Relaxed structures: Fm-3m RbF(100) on P63/mmc LiO(10-10)

6 cells of RbF(100) on 4 of LiO(10-10), with [01-1] along [1-21-3]; the film is strained by +4.4% and −4.1% in the plane and +0.2% along its normal. The learned potential PET-MAD placed the film on the substrate, for up to three pairs of terminations. DFT then relaxed up to 6 Å on each side of the interface, with the rest of the substrate held and the rest of the film rigid, and the same atoms of each slab alone.

The interface (42 F, 96 Li, 96 O and 42 Rb atoms), relaxed in r2SCAN+rVV10:
276
Lattice="3.1005 7.5624 0 -9.3014 7.5624 0 0 0 50.4" pbc="T T F"
Li -4.641 5.667 7.52
Li -1.54 5.667 7.52
Li 1.56 5.667 7.52
Li -4.641 13.229 7.52
O -3.091 4.896 8.241
O 0.01 4.896 8.241
O -6.19 6.44 8.235
O -3.09 6.44 8.235
O 0.01 6.44 8.235
O -6.191 12.458 8.241
O -3.091 12.458 8.241
O -6.19 14.002 8.235
Li -1.556 3.74 9.213
Li -7.753 7.6 9.207
Li -4.652 7.6 9.207
Li -1.552 7.6 9.207
Li 1.549 7.6 9.207
Li -7.757 11.302 9.213
Li -4.657 11.302 9.213
Li -1.556 11.302 9.213
O 0.001 1.125 9.956
O -3.101 2.65 9.955
O 0 2.65 9.955
Li -6.198 5.67 10.025
Li -3.098 5.67 10.025
Li 0.003 5.67 10.025
O -6.2 8.688 9.956
O -3.1 8.688 9.956
O 0.001 8.688 9.956
O -6.201 10.213 9.955
O -3.101 10.213 9.955
Li -6.198 13.232 10.025
Li -1.549 1.89 10.854
O -4.648 4.907 10.898
O -1.548 4.907 10.898
O 1.553 4.907 10.898
O -7.749 6.433 10.895
O -4.649 6.433 10.895
O -1.548 6.433 10.895
O 1.552 6.433 10.895
Li -7.75 9.452 10.854
Li -4.65 9.452 10.854
Li -1.549 9.452 10.854
O -4.648 12.469 10.898
Li 0.001 0.026 11.779
Li -3.103 3.757 11.784
Li -0.003 3.757 11.784
Li -6.2 7.589 11.779
Li -3.1 7.589 11.779
Li 0.001 7.589 11.779
Li -6.204 11.319 11.784
Li -3.103 11.319 11.784
O -1.55 2.66 12.668
Li -4.651 5.672 12.668
Li -1.55 5.672 12.668
Li 1.55 5.672 12.668
O -7.751 8.683 12.668
O -4.651 8.683 12.668
O -1.55 8.683 12.668
O 1.55 8.683 12.668
O -7.751 10.223 12.668
O -4.651 10.223 12.668
O -1.55 10.223 12.668
Li -4.651 13.234 12.668
Li 0 1.891 13.563
O -3.1 4.902 13.563
O 0 4.902 13.563
O -6.201 6.441 13.563
O -3.1 6.441 13.563
O 0 6.441 13.563
Li -6.201 9.453 13.563
Li -3.1 9.453 13.563
Li 0 9.453 13.563
O -6.201 12.464 13.563
O -3.1 12.464 13.563
O -6.201 14.004 13.563
Li -4.651 3.781 14.458
Li -1.55 3.781 14.458
Li 1.55 3.781 14.458
Li -7.751 7.562 14.458
Li -4.651 7.562 14.458
Li -1.55 7.562 14.458
Li 1.55 7.562 14.458
Li -4.651 11.344 14.458
O 0 1.121 15.353
O -3.1 2.66 15.353
O 0 2.66 15.353
Li -6.201 5.672 15.353
Li -3.1 5.672 15.353
Li 0 5.672 15.353
O -6.201 8.683 15.353
O -3.1 8.683 15.353
O 0 8.683 15.353
O -6.201 10.223 15.353
O -3.1 10.223 15.353
Li -6.201 13.234 15.353
Li -1.55 1.891 16.248
O -4.651 4.902 16.248
O -1.55 4.902 16.248
O 1.55 4.902 16.248
O -7.751 6.442 16.248
O -4.651 6.442 16.248
O -1.55 6.441 16.248
O 1.55 6.441 16.248
Li -7.751 9.453 16.248
Li -4.651 9.453 16.248
Li -1.55 9.453 16.248
O -4.651 12.465 16.248
Li 0 0 17.143
Li -3.1 3.781 17.143
Li 0 3.781 17.143
Li -6.201 7.562 17.143
Li -3.1 7.562 17.143
Li 0 7.562 17.143
Li -6.201 11.344 17.143
Li -3.1 11.344 17.143
O -1.55 2.66 18.038
Li -4.651 5.672 18.038
Li -1.55 5.672 18.038
Li 1.55 5.672 18.038
O -7.751 8.683 18.038
O -4.651 8.683 18.038
O -1.55 8.683 18.038
O 1.55 8.683 18.038
O -7.751 10.223 18.038
O -4.651 10.223 18.038
O -1.55 10.223 18.038
Li -4.651 13.234 18.038
Li 0 1.891 18.914
O -0.001 4.907 18.932
O -0.003 6.434 18.935
Li -6.195 9.452 18.913
Li -3.1 9.453 18.925
Li -0.006 9.454 18.912
O -6.198 12.472 18.936
O -6.199 13.999 18.931
O -3.102 4.907 18.953
O -6.198 6.436 18.952
O -3.1 6.432 18.957
O -3.1 12.473 18.957
Li -4.655 3.796 19.844
Li -1.571 3.8 19.821
Li 1.548 3.802 19.804
Li -7.732 7.545 19.819
Li -4.648 7.546 19.843
Li 1.55 7.541 19.801
Li -1.572 7.553 19.819
Li -4.631 11.351 19.818
O 0.02 1.126 20.691
O -3.122 2.643 20.704
O -0.015 2.655 20.696
Li -0.016 5.673 20.73
O -6.179 8.697 20.705
O -3.106 8.687 20.712
O -0.021 8.677 20.667
O -6.178 10.226 20.672
O -3.093 10.216 20.713
Li -6.185 13.233 20.731
Li -3.109 5.644 20.802
Li -6.194 5.695 20.8
Li -1.574 1.876 21.545
O 1.552 4.916 21.631
O 1.55 6.426 21.628
Li -1.557 9.429 21.628
Li -7.725 9.469 21.552
Li -4.642 9.47 21.627
O -4.653 4.906 21.708
O -1.545 4.875 21.665
O -4.65 6.429 21.71
O -1.547 6.393 21.695
O -7.756 6.465 21.665
O -4.653 12.51 21.698
Li 0.017 3.886 22.331
Li -0.005 7.519 22.308
Li -6.192 11.384 22.315
Li -6.218 15.025 22.327
Li -3.103 7.547 22.406
Li -3.098 11.35 22.409
Li -3.122 3.691 22.467
Li -6.185 7.638 22.463
O 1.567 8.544 23.225
O -7.757 10.363 23.242
O -1.654 2.507 23.413
O -1.545 8.57 23.371
O -7.652 8.834 23.417
O -4.671 8.782 23.435
O -1.519 10.103 23.444
O -4.638 10.317 23.377
Li -0.002 1.901 23.708
Li 0.084 8.944 24.291
Li -3.088 9.428 24.301
Li -6.262 9.913 24.291
Rb 1.602 5.619 25.706
Rb -2.044 6.821 25.926
F 0.414 8.255 25.984
F -6.544 10.551 26.004
Rb -4.056 11.979 25.956
F -3.079 9.389 26.114
Rb -3.454 3.321 26.181
F -0.838 4.4 26.216
F -4.601 5.619 26.216
F -8.346 6.83 26.22
Rb -5.715 7.936 26.176
Rb 0.069 1.829 26.286
F 1.619 5.608 28.817
F -2.016 6.871 28.823
Rb 0.547 8.095 28.836
Rb -6.614 10.678 28.847
F -4.048 11.9 28.847
F 0.068 1.823 28.925
F -3.519 3.083 28.91
Rb -0.925 4.389 28.925
Rb -4.582 5.609 28.946
Rb -8.235 6.824 28.928
F -5.644 8.131 28.913
Rb -3.028 9.385 28.861
Rb 0.078 1.822 31.683
Rb -3.539 3.082 31.683
F -0.956 4.343 31.683
F -4.573 5.603 31.683
Rb 1.628 5.603 31.683
F -8.19 6.863 31.683
Rb -1.989 6.863 31.683
Rb -5.606 8.124 31.683
F 0.595 8.124 31.683
F -3.023 9.384 31.683
F -6.64 10.645 31.683
Rb -4.056 11.905 31.683
F 0.078 1.822 34.482
F -3.539 3.082 34.482
Rb -0.956 4.343 34.482
Rb -4.573 5.603 34.482
F 1.628 5.603 34.482
Rb -8.19 6.863 34.482
F -1.989 6.863 34.482
F -5.606 8.124 34.482
Rb 0.595 8.124 34.482
Rb -3.023 9.384 34.482
Rb -6.64 10.645 34.482
F -4.056 11.905 34.482
Rb 0.078 1.822 37.281
Rb -3.539 3.082 37.281
F -0.956 4.343 37.281
F -4.573 5.603 37.281
Rb 1.628 5.603 37.281
F -8.19 6.863 37.281
Rb -1.989 6.863 37.281
Rb -5.606 8.124 37.281
F 0.595 8.124 37.281
F -3.023 9.384 37.281
F -6.64 10.645 37.281
Rb -4.056 11.905 37.281
F 0.072 1.823 40.108
F -3.545 3.083 40.108
Rb -0.946 4.35 40.078
Rb -4.563 5.611 40.078
F 1.622 5.604 40.108
Rb -8.18 6.871 40.078
F -1.995 6.864 40.108
F -5.612 8.125 40.108
Rb 0.605 8.131 40.078
Rb -3.013 9.392 40.078
Rb -6.63 10.652 40.078
F -4.062 11.906 40.108
F -0.959 4.34 42.827
F -4.576 5.6 42.827
F -8.193 6.86 42.827
F 0.591 8.121 42.827
F -3.026 9.381 42.827
F -6.643 10.642 42.827
Rb 0.077 1.821 42.883
Rb -3.541 3.081 42.883
Rb 1.627 5.602 42.883
Rb -1.99 6.862 42.883
Rb -5.608 8.123 42.883
Rb -4.057 11.904 42.883

The strained slab of Fm-3m RbF(100) alone (42 F and 42 Rb atoms), relaxed in r2SCAN+rVV10:
84
Lattice="3.1005 7.5624 0 -9.3014 7.5624 0 0 0 30.24" pbc="T T F"
Rb 0.098 1.814 6.717
Rb -3.519 3.074 6.717
Rb 1.648 5.595 6.717
Rb -1.969 6.855 6.717
Rb -5.586 8.116 6.717
Rb -4.036 11.897 6.717
F -0.937 4.334 6.775
F -4.554 5.594 6.775
F -8.171 6.855 6.775
F 0.614 8.115 6.775
F -3.003 9.376 6.775
F -6.621 10.636 6.775
F 0.097 1.814 9.499
F -3.52 3.074 9.499
Rb -0.935 4.335 9.529
Rb -4.552 5.595 9.529
F 1.648 5.595 9.499
Rb -8.169 6.855 9.529
F -1.97 6.856 9.499
F -5.587 8.116 9.499
Rb 0.616 8.116 9.529
Rb -3.002 9.376 9.529
Rb -6.619 10.636 9.529
F -4.036 11.897 9.499
Rb 0.1 1.813 12.322
Rb -3.518 3.074 12.322
F -0.934 4.334 12.322
F -4.551 5.595 12.322
Rb 1.65 5.595 12.322
F -8.168 6.855 12.322
Rb -1.967 6.855 12.322
Rb -5.584 8.115 12.322
F 0.616 8.115 12.322
F -3.001 9.376 12.322
F -6.618 10.636 12.322
Rb -4.034 11.896 12.322
F 0.1 1.813 15.122
F -3.518 3.074 15.122
Rb -0.934 4.334 15.122
Rb -4.551 5.595 15.122
F 1.65 5.595 15.122
Rb -8.168 6.855 15.122
F -1.967 6.855 15.122
F -5.584 8.115 15.122
Rb 0.616 8.115 15.122
Rb -3.001 9.376 15.122
Rb -6.618 10.636 15.122
F -4.034 11.896 15.122
Rb 0.1 1.813 17.921
Rb -3.518 3.074 17.921
F -0.934 4.334 17.921
F -4.551 5.595 17.921
Rb 1.65 5.595 17.921
F -8.168 6.855 17.921
Rb -1.967 6.855 17.921
Rb -5.584 8.115 17.921
F 0.616 8.115 17.921
F -3.001 9.376 17.921
F -6.618 10.636 17.921
Rb -4.034 11.896 17.921
F 0.094 1.814 20.747
F -3.523 3.075 20.747
Rb -0.924 4.342 20.717
Rb -4.541 5.602 20.717
F 1.644 5.595 20.747
Rb -8.158 6.863 20.717
F -1.973 6.856 20.747
F -5.59 8.116 20.747
Rb 0.626 8.123 20.717
Rb -2.991 9.383 20.717
Rb -6.608 10.644 20.717
F -4.04 11.897 20.747
Rb 0.098 1.812 23.523
Rb -3.519 3.073 23.523
F -0.937 4.331 23.467
F -4.554 5.591 23.467
Rb 1.649 5.593 23.523
F -8.171 6.852 23.467
Rb -1.968 6.854 23.523
Rb -5.586 8.114 23.523
F 0.613 8.112 23.467
F -3.004 9.373 23.467
F -6.621 10.633 23.467
Rb -4.035 11.896 23.523
